Relaxed surfaces of TcCoSi4 (I4/mcm)

Miller indices refer to the conventional cell with roughly a = 5.5 Å, c = 10.2 Å. A slab's termination, or an adsorbate's site, needn't be the most stable one. Unless it was free, the lattice is the bulk crystal's, which may come from another functional.

A (110) slab (6 Co, 24 Si and 6 Tc atoms), relaxed in r2SCAN with the first 12 atoms held:
36
Lattice="6.5194 0 0 -1.939 6.2244 0 0 0 24.8272" pbc="T T F"
Si 4.891 0.295 11.084
Si 3.918 2.817 11.084
Si 1.524 4.579 11.084
Si -1.173 4.758 11.084
Si 2.342 0.675 12.289
Si -0.052 2.437 12.289
Tc 0 0 13.016
Co 4.405 1.556 13.016
Tc 2.29 3.112 13.016
Co 0.176 4.668 13.016
Si 4.633 3.787 13.743
Si 2.238 5.549 13.743
Si 3.244 1.502 7.147
Si 5.566 1.61 7.147
Si 0.469 3.543 7.147
Si -0.118 5.793 7.147
Si 4.551 3.847 8.708
Si 2.319 5.489 8.708
Tc 0.07 0.095 8.767
Tc 2.22 3.017 8.767
Co 4.405 1.556 9.244
Co 0.176 4.668 9.244
Si 2.276 0.724 9.857
Si 0.015 2.388 9.857
Si 3.162 1.536 14.891
Si 5.647 1.577 14.891
Si 0.526 3.476 14.891
Si -0.174 5.861 14.891
Si 4.485 3.896 16.443
Si 2.386 5.441 16.443
Tc 0.122 0.166 16.513
Tc 2.168 2.946 16.513
Co 4.405 1.556 16.856
Co 0.176 4.668 16.856
Si 2.368 0.656 17.446
Si -0.078 2.456 17.446

A (211) slab (10 Co, 40 Si and 10 Tc atoms), relaxed in r2SCAN with the first 20 atoms held:
60
Lattice="6.5194 0 0 -0.3512 10.1046 0 0 0 25.859" pbc="T T F"
Si 5.402 6.533 10.825
Si 4.281 3.928 11.05
Si 0.052 0.496 11.204
Co 6.344 2.836 11.385
Si 1.277 8.161 11.498
Tc 1.939 4.274 11.98
Si 2.601 0.386 12.463
Co 4.054 5.711 12.576
Si 3.826 8.051 12.757
Si 6.116 4.619 12.91
Si 4.995 2.014 13.136
Si 1.173 2.18 13.205
Tc 6.168 7.149 13.171
Si -0.299 9.679 13.431
Si 1.991 6.248 13.584
Co 1.763 8.587 13.766
Si 3.567 3.808 13.879
Tc 3.878 10.025 14.361
Si 4.54 6.138 14.843
Co 6.344 1.358 14.956
Si 1.459 3.723 7.678
Si 3.921 5.485 7.836
Co 5.95 4.414 7.917
Si 5.957 6.614 8.073
Si 3.047 1.143 8.273
Si 0.726 0.532 8.401
Si 4.433 9.672 8.4
Tc 1.701 5.955 8.657
Si 2.079 8.426 8.722
Tc 3.451 3.415 8.853
Si 5.831 2.483 9.02
Co 4.014 7.438 8.998
Tc -0.171 8.526 9.461
Si 0.171 4.688 10.071
Co 2.07 0.048 10.277
Si 1.968 2.315 10.475
Tc 4.35 1.264 10.569
Si 3.772 8.98 10.651
Si 2.789 6.429 10.759
Si 5.981 3.657 15.118
Si 1.939 0.334 15.45
Si 0.405 7.735 15.502
Si 3.177 7.976 15.627
Si 1.943 5.33 15.731
Si 4.047 1.808 15.863
Tc 1.636 2.916 16.047
Co 3.96 4.143 16.085
Si 5.325 9.401 16.269
Tc 6.105 5.489 16.967
Co 1.716 7.019 17.248
Si 0.156 1.556 17.372
Si 3.698 5.889 17.632
Si 1.589 9.34 17.647
Si 5.335 3.494 17.908
Tc 3.871 8.284 17.948
Si 3.079 2.726 18.027
Si 1.584 4.679 18.142
Si 4.236 0.567 18.248
Si 6.246 7.654 18.151
Co 5.984 9.829 18.42

A (112) slab (16 Co, 64 Si and 16 Tc atoms), relaxed in r2SCAN with the first 36 atoms held:
96
Lattice="7.7281 0 0 0 13.0388 0 0 0 26.8887" pbc="T T F"
Si 5.796 0.662 11.303
Si 5.796 7.181 11.303
Si 4.591 4.633 11.682
Si 7.001 4.633 11.682
Si 4.591 11.152 11.682
Si 7.001 11.152 11.682
Si 1.932 1.524 12.474
Si 1.932 8.043 12.474
Co 0 0.176 12.563
Co 3.864 0.176 12.563
Co 0 6.695 12.563
Co 3.864 6.695 12.563
Si 1.932 5.347 12.653
Si 1.932 11.866 12.653
Si 4.591 2.238 13.444
Si 7.001 2.238 13.444
Si 4.591 8.757 13.444
Si 7.001 8.757 13.444
Si 5.796 6.209 13.824
Si 5.796 12.728 13.824
Tc 0 4.58 14.119
Tc 3.864 4.58 14.119
Tc 0 11.1 14.119
Tc 3.864 11.1 14.119
Si 1.932 2.952 14.415
Si 1.932 9.472 14.415
Si 0.727 0.403 14.794
Si 3.137 0.403 14.794
Si 0.727 6.923 14.794
Si 3.137 6.923 14.794
Si 5.796 3.814 15.586
Si 5.796 10.333 15.586
Co 0 2.466 15.676
Co 3.864 2.466 15.676
Co 0 8.985 15.676
Co 3.864 8.985 15.676
Si 0.038 4.282 7.034
Si 0.038 10.801 7.034
Si 6.637 2.198 7.48
Si 6.637 8.718 7.48
Tc 0.081 0.072 8.027
Tc 0.081 6.591 8.027
Si 1.174 2.307 8.357
Si 2.061 5.239 8.405
Si 1.174 8.826 8.357
Si 2.061 11.759 8.405
Si 3.51 2.541 8.548
Si 5.944 5.218 8.549
Si 3.51 9.06 8.548
Si 5.944 11.738 8.549
Tc 5.243 0.939 9.006
Tc 5.243 7.459 9.006
Co 0.099 4.236 9.436
Co 3.978 4.59 9.364
Co 0.099 10.756 9.436
Co 3.978 11.109 9.364
Si 5.789 3.144 9.884
Si 5.789 9.664 9.884
Si 3.314 0.015 10.338
Si 0.797 6.248 10.326
Si 3.314 6.535 10.338
Si 0.797 12.768 10.326
Tc 0.146 1.985 10.634
Tc 0.146 8.504 10.634
Si 1.952 3.92 10.685
Si 1.952 10.44 10.685
Tc 3.766 2.407 11.069
Tc 3.766 8.927 11.069
Si 5.806 1.18 15.691
Si 5.806 7.699 15.691
Si 0.675 4.679 16.463
Si 3.145 4.65 16.479
Si 0.675 11.199 16.463
Si 3.145 11.17 16.479
Si 1.878 1.775 17.05
Si 1.878 8.295 17.05
Tc 4.067 0.438 17.311
Tc 4.067 6.957 17.311
Tc 7.35 0.477 17.471
Tc 7.35 6.996 17.471
Si 5.797 4.85 17.635
Si 5.797 11.37 17.635
Si 3.975 2.716 18.021
Si 7.51 2.749 18.041
Si 3.975 9.235 18.021
Si 7.51 9.268 18.041
Si 1.906 6.053 18.17
Si 1.906 12.573 18.17
Co 0.075 4.784 18.697
Co 3.827 4.78 18.735
Co 0.075 11.304 18.697
Co 3.827 11.3 18.735
Si 1.927 3.609 19.042
Si 1.927 10.128 19.042
Si 5.628 0.037 19.219
Si 5.628 6.557 19.219

A (102) slab (12 Co, 48 Si and 12 Tc atoms), relaxed in r2SCAN with the first 24 atoms held:
72
Lattice="5.4646 0 0 0 15.1569 0 0 0 24.8687" pbc="T T F"
Si 3.584 5.632 11.006
Si 1.88 13.211 11.006
Si 0.852 2.084 11.257
Si 4.613 9.662 11.257
Co 2.732 3.487 11.488
Tc 0 7.276 11.488
Co 2.732 11.066 11.488
Tc 0 14.855 11.488
Si 0.852 4.891 11.719
Si 4.613 12.469 11.719
Si 3.584 1.342 11.969
Si 1.88 8.921 11.969
Si 4.613 3.662 12.899
Si 0.852 11.24 12.899
Si 1.88 0.114 13.15
Si 3.584 7.692 13.15
Co 0 1.517 13.381
Tc 2.732 5.306 13.381
Co 0 9.095 13.381
Tc 2.732 12.885 13.381
Si 1.88 2.92 13.612
Si 3.584 10.499 13.612
Si 0.852 6.95 13.862
Si 4.613 14.529 13.862
Si 1.53 1.67 7.52
Si 3.934 9.248 7.52
Si 1.2 5.558 7.583
Si 4.264 13.136 7.583
Co 2.618 7.316 7.703
Co 2.846 14.895 7.703
Si 4.643 1.089 7.85
Si 0.821 8.668 7.85
Tc 5.322 3.495 7.859
Tc 0.142 11.073 7.859
Si 3.696 5.322 8.026
Si 1.768 12.9 8.026
Si 4.479 7.492 9.106
Si 0.985 15.07 9.106
Si 1.854 3.846 9.218
Si 3.611 11.425 9.218
Tc 2.972 1.645 9.572
Co 5.458 5.453 9.62
Tc 2.492 9.224 9.572
Co 0.007 13.032 9.62
Si 1.872 6.785 9.806
Si 3.592 14.363 9.806
Si 4.661 3.364 10.155
Si 0.804 10.942 10.155
Si 3.536 1.64 14.714
Si 1.929 9.219 14.714
Si 4.605 5.798 15.063
Si 0.86 13.376 15.063
Co 2.725 7.129 15.249
Co 2.739 14.708 15.249
Tc 5.225 3.359 15.297
Tc 0.24 10.937 15.297
Si 0.878 1.158 15.651
Si 4.586 8.737 15.651
Si 1.747 5.091 15.762
Si 3.718 12.669 15.762
Si 0.964 7.261 16.842
Si 4.501 14.839 16.842
Tc 2.875 1.509 17.009
Si 3.553 3.915 17.019
Tc 2.59 9.088 17.009
Si 1.911 11.494 17.019
Co 5.35 5.266 17.165
Co 0.114 12.845 17.165
Si 1.202 3.334 17.349
Si 3.933 7.025 17.286
Si 4.263 10.913 17.349
Si 1.532 14.603 17.286
